Relaxed surfaces of ThYB5 (P21/c)

Miller indices refer to the conventional cell with roughly a = 7.2 Å, b = 7.2 Å, c = 7.2 Å, beta = 103.0°. A slab's termination, or an adsorbate's site, needn't be the most stable one. Unless it was free, the lattice is the bulk crystal's, which may come from another functional.

A (111) slab (60 B, 12 Th and 12 Y atoms), relaxed in r2SCAN:
84
Lattice="10.1818 0 0 -3.9189 9.4155 0 0 0 26.0278" pbc="T T F"
B 6.338 3.693 7.995
Y 3.814 4.317 8.033
B 5.19 6.506 7.966
Th -2.77 7.85 8.01
Y -1.378 4.296 8.108
B 5.494 2.263 8.169
B 7.166 2.29 8.249
B 3.588 6.888 8.233
B 4.762 8.075 8.222
B 6.331 5.34 8.48
B 4.104 1.574 8.822
B 2.295 6.222 9.044
Th 2.437 9.258 8.963
B 1.34 4.853 9.125
B 9.225 0.02 9.163
B 8.508 1.731 9.169
B 3.471 0.107 9.286
Th 1.287 1.934 9.373
B 7.512 5.838 9.899
B 0.176 4.292 10.212
B -1.723 8.967 10.238
B -1.099 2.988 10.274
B -3.575 8.957 10.261
Y -0.049 6.906 10.379
Y 4.999 6.824 10.527
B -1.551 4.712 10.624
B -2.651 7.445 10.583
Th 6.294 3.329 10.67
B 1.256 0.348 11.624
B 0.155 3.078 11.58
Th 2.463 4.545 11.709
Y 3.797 0.936 11.838
Y 8.836 0.879 11.769
B -0.297 4.795 11.916
B 6.606 8.245 11.95
B -1.743 8.264 11.93
B 8.617 3.497 11.99
B 1.302 1.968 12.288
B 6.362 1.584 12.916
Th 7.552 5.876 12.908
B 0.261 6.061 13.004
B 4.58 6.129 13.02
B 5.395 7.698 13.007
B -0.467 7.766 13.024
B 7.533 2.827 13.112
Th 2.423 7.951 13.119
B 2.411 2.443 13.739
B 5.277 0.915 14.038
B 1.537 5.563 14.098
B 3.37 5.582 14.078
B 0.091 9.032 14.111
Y -0.084 3.476 14.19
Y 5.058 3.533 14.258
Th -2.668 9.282 14.319
B 3.558 1.334 14.448
B 2.457 4.063 14.404
Th 7.601 1.082 15.358
B 2.445 6.382 15.445
B 1.345 9.115 15.404
Y 4.977 7.002 15.501
Y -0.157 6.921 15.649
B 3.537 0.119 15.815
B 4.812 1.423 15.754
B 1.518 4.86 15.789
B 3.369 4.87 15.767
B 2.464 7.988 16.129
Th 2.426 2.477 16.655
B 0.242 4.304 16.741
B 5.387 2.68 16.859
B 4.67 4.391 16.865
B -1.546 8.974 16.903
B -2.501 7.604 16.983
Th 7.539 4.569 17.064
B -0.391 2.838 17.205
B 3.645 8.487 17.548
B 6.729 2.121 17.778
B 5.213 5.752 17.806
B 6.387 6.939 17.795
Y 5.091 0.116 17.92
B 8.401 2.148 17.858
Y 10.081 0.095 17.995
B 7.557 0.718 18.033
Th 2.564 5.977 18.017
B 4.786 7.321 18.062

A (100) slab (40 B, 8 Th and 8 Y atoms), relaxed in r2SCAN:
56
Lattice="7.2195 0 0 0 7.2034 0 0 0 28.5811" pbc="T T F"
B 3.652 1.958 7.916
B 7.177 5.56 7.916
Th 5.822 3.312 8.721
Th 5.007 6.913 8.721
Y 1.38 0.536 8.957
Y 2.229 4.138 8.957
B 3.576 1.925 9.525
B 0.034 5.527 9.525
B 6.557 1.263 10.747
B 4.272 4.865 10.747
B 3.332 0.674 10.797
B 4.853 1.636 10.765
B 2.362 2.19 10.824
B 0.651 2.57 10.778
B 3.887 3.157 10.824
B 0.278 4.275 10.797
B 5.976 5.238 10.765
B 1.248 5.792 10.824
B 2.959 6.171 10.778
B 6.942 6.759 10.824
B 3.657 1.902 12.112
B 7.172 5.504 12.112
Y 5.882 3.263 12.558
Y 4.947 6.864 12.558
Th 1.376 0.575 12.777
Th 2.234 4.177 12.777
B 3.762 1.763 13.804
B 7.067 5.364 13.804
B 3.457 0.352 14.777
B 0.153 3.953 14.777
Th 5.843 1.539 15.804
Th 4.986 5.141 15.804
Y 2.272 2.453 16.023
Y 1.338 6.055 16.023
B 3.563 0.212 16.469
B 0.047 3.814 16.469
B 2.367 0.478 17.816
B 0.662 0.851 17.835
B 3.887 1.441 17.784
B 0.278 2.559 17.757
B 4.261 3.146 17.804
B 5.972 3.526 17.757
B 1.243 4.08 17.816
B 2.947 4.453 17.835
B 6.942 5.042 17.784
B 3.332 6.161 17.757
B 6.568 6.748 17.804
B 4.857 7.128 17.757
B 3.644 0.189 19.056
B 7.185 3.791 19.056
Y 5.839 1.578 19.624
Y 4.99 5.18 19.624
Th 2.213 2.404 19.86
Th 1.397 6.006 19.86
B 3.568 0.156 20.665
B 0.042 3.758 20.665

A (11-1) slab (60 B, 12 Th and 12 Y atoms), relaxed in r2SCAN:
84
Lattice="8.8881 0 0 4.4249 9.17 0 0 0 28.1509" pbc="T T F"
Th 7.256 7.673 7.897
B 0.981 0.461 8.132
B 5.982 5.371 8.132
B 4.659 8.146 8.119
B 7.614 5.035 8.178
B 6.501 3.834 8.427
B 8.235 0.314 8.476
Th 3.871 3.81 8.723
Y 8.838 2.791 8.835
B 4.913 6.548 8.794
Y 11.191 7.388 8.818
B 2.264 1.216 8.921
B 8.888 5.667 9.054
B 7.114 0.923 9.627
B 6.287 2.578 9.607
B 8.866 7.03 10.106
B 2.199 2.168 10.339
Y 4.472 0.676 10.397
B 4.009 6.108 10.403
Y 6.669 5.325 10.61
Th 5.215 8.766 10.698
B 5.243 3.114 10.912
B 11.316 8.935 10.915
B 3.429 2.955 11.209
B 4.235 4.582 11.222
B 10.087 7.612 11.156
B 11.875 7.257 11.26
Th 10.397 4.912 11.384
Th 7.383 2.063 12.268
B 10.304 8.881 12.426
B 4.638 2.374 12.45
B 5.438 4.018 12.48
B 12.103 8.536 12.521
B 3.642 3.849 12.766
B 10.86 7.211 12.769
Th 8.148 7.343 13.149
Y 2.222 1.699 13.237
B 4.842 0.845 13.265
B 6.67 4.811 13.326
Y 4.402 6.286 13.288
B 0.021 0.005 13.497
B 2.605 4.397 14.074
B 10.669 6.061 14.077
B 8.828 1.283 14.654
B 6.604 5.647 14.825
B 4.008 0.444 14.886
Y 8.872 4.172 14.863
Y 11.052 8.76 14.914
Th 5.127 3.115 15.001
B 2.415 3.247 15.382
B 9.632 6.61 15.385
B 1.172 1.923 15.629
B 2.97 1.578 15.725
B 7.837 6.441 15.671
B 8.636 8.084 15.701
Th 5.891 8.396 15.883
Th 2.878 5.547 16.767
B 10.288 3.202 16.891
B 9.04 5.877 16.928
B 9.845 7.503 16.942
B 3.188 2.846 16.994
B 1.959 1.523 17.236
B 8.032 7.344 17.239
Th 8.059 1.692 17.452
Y 6.606 5.133 17.541
B 9.265 4.35 17.747
Y 4.377 0.612 17.754
B 11.076 8.29 17.812
B 4.409 3.429 18.045
B 1.736 0.366 18.524
B 6.987 7.881 18.544
B 4.387 4.791 19.097
B 6.586 0.072 19.23
Y 2.084 3.071 19.333
Y 4.436 7.668 19.316
B 8.361 3.911 19.357
Th 9.404 6.648 19.428
B 0.614 0.975 19.675
B 6.773 6.625 19.724
B 7.869 0.827 20.019
B 8.616 2.312 20.032
B 7.293 5.088 20.018
B 5.661 5.423 19.973
Th 6.018 2.785 20.254

A (011) slab (60 B, 12 Th and 12 Y atoms), relaxed in r2SCAN with the first 34 atoms held:
84
Lattice="7.1797 0 0 1.7019 10.0555 0 0 0 30.3887" pbc="T T F"
Y 3.248 0.034 12.528
Th 4.094 6.363 12.486
B 5.336 1.983 12.841
B 5.619 3.823 12.835
Y 7.707 5.771 13.149
Th 8.564 9.498 13.191
B 6.187 7.956 13.758
B 4.9 1.106 14.29
B 5.508 4.804 14.275
Th 3.243 3.304 14.394
B 5.751 6.536 14.679
B 6.299 9.426 14.694
B 1.684 0.763 14.853
Y 6.856 2.66 15.006
B 2.535 5.983 15.039
B 3.358 0.644 15.111
B 4.209 5.729 15.166
B 6.746 5.26 15.535
B 5.895 0.29 15.591
B 1.241 5.006 15.663
Y 4.099 8.329 15.696
B 0.39 0.17 15.849
B 4.657 1.563 16.007
B 5.205 4.453 16.023
Th 7.713 7.685 16.308
B 5.448 6.185 16.427
B 6.056 9.883 16.412
B 4.768 3.033 16.944
Th 2.392 1.491 17.511
Y 3.248 5.218 17.553
B 5.336 7.166 17.867
B 5.619 9.006 17.861
Y 6.005 0.899 18.174
Th 6.862 4.626 18.216
B 7.184 6.953 8.06
B 7.374 8.508 8.09
Y 0.539 0.66 8.212
Th 1.333 4.502 8.266
B 6.518 2.748 8.914
B 6.552 5.946 9.219
B 7.236 9.729 9.191
Th 5.043 8.163 9.345
B 5.786 1.372 9.619
B 6.297 4.257 9.626
B 3.364 5.646 9.885
B 2.559 0.775 10.032
B 5.037 5.483 10.034
B 4.232 0.56 10.063
Y 1.431 7.538 10.134
B 6.751 0.095 10.505
Y 4.102 3.131 10.591
B 7.568 5.183 10.576
B 2.948 9.914 10.603
B 2.062 5.01 10.799
B 6.331 6.426 11.003
B 6.917 9.349 11.002
Th 0.555 2.521 11.321
B 5.446 1.004 11.391
B 6.035 4.711 11.388
B 6.46 7.916 11.9
B 4.499 3.074 18.809
B 4.917 6.275 19.312
B 5.502 9.992 19.307
Th 3.208 8.474 19.351
B 4.031 1.649 19.698
B 4.609 4.56 19.714
B 1.694 5.972 19.911
B 0.807 1.085 20.075
B 3.372 5.808 20.114
Y 6.845 7.853 20.103
B 2.488 0.856 20.195
B 6.682 0.168 20.675
B 5.008 0.392 20.653
Y 2.398 3.452 20.745
B 5.898 5.478 20.696
B 7.577 5.325 20.83
B 4.646 6.743 21.042
B 5.149 9.626 21.045
Th 5.909 2.81 21.387
B 4.333 5.047 21.447
B 3.699 1.286 21.453
B 4.427 8.254 21.747
Th 2.457 6.577 22.394
Y 1.526 0.28 22.476
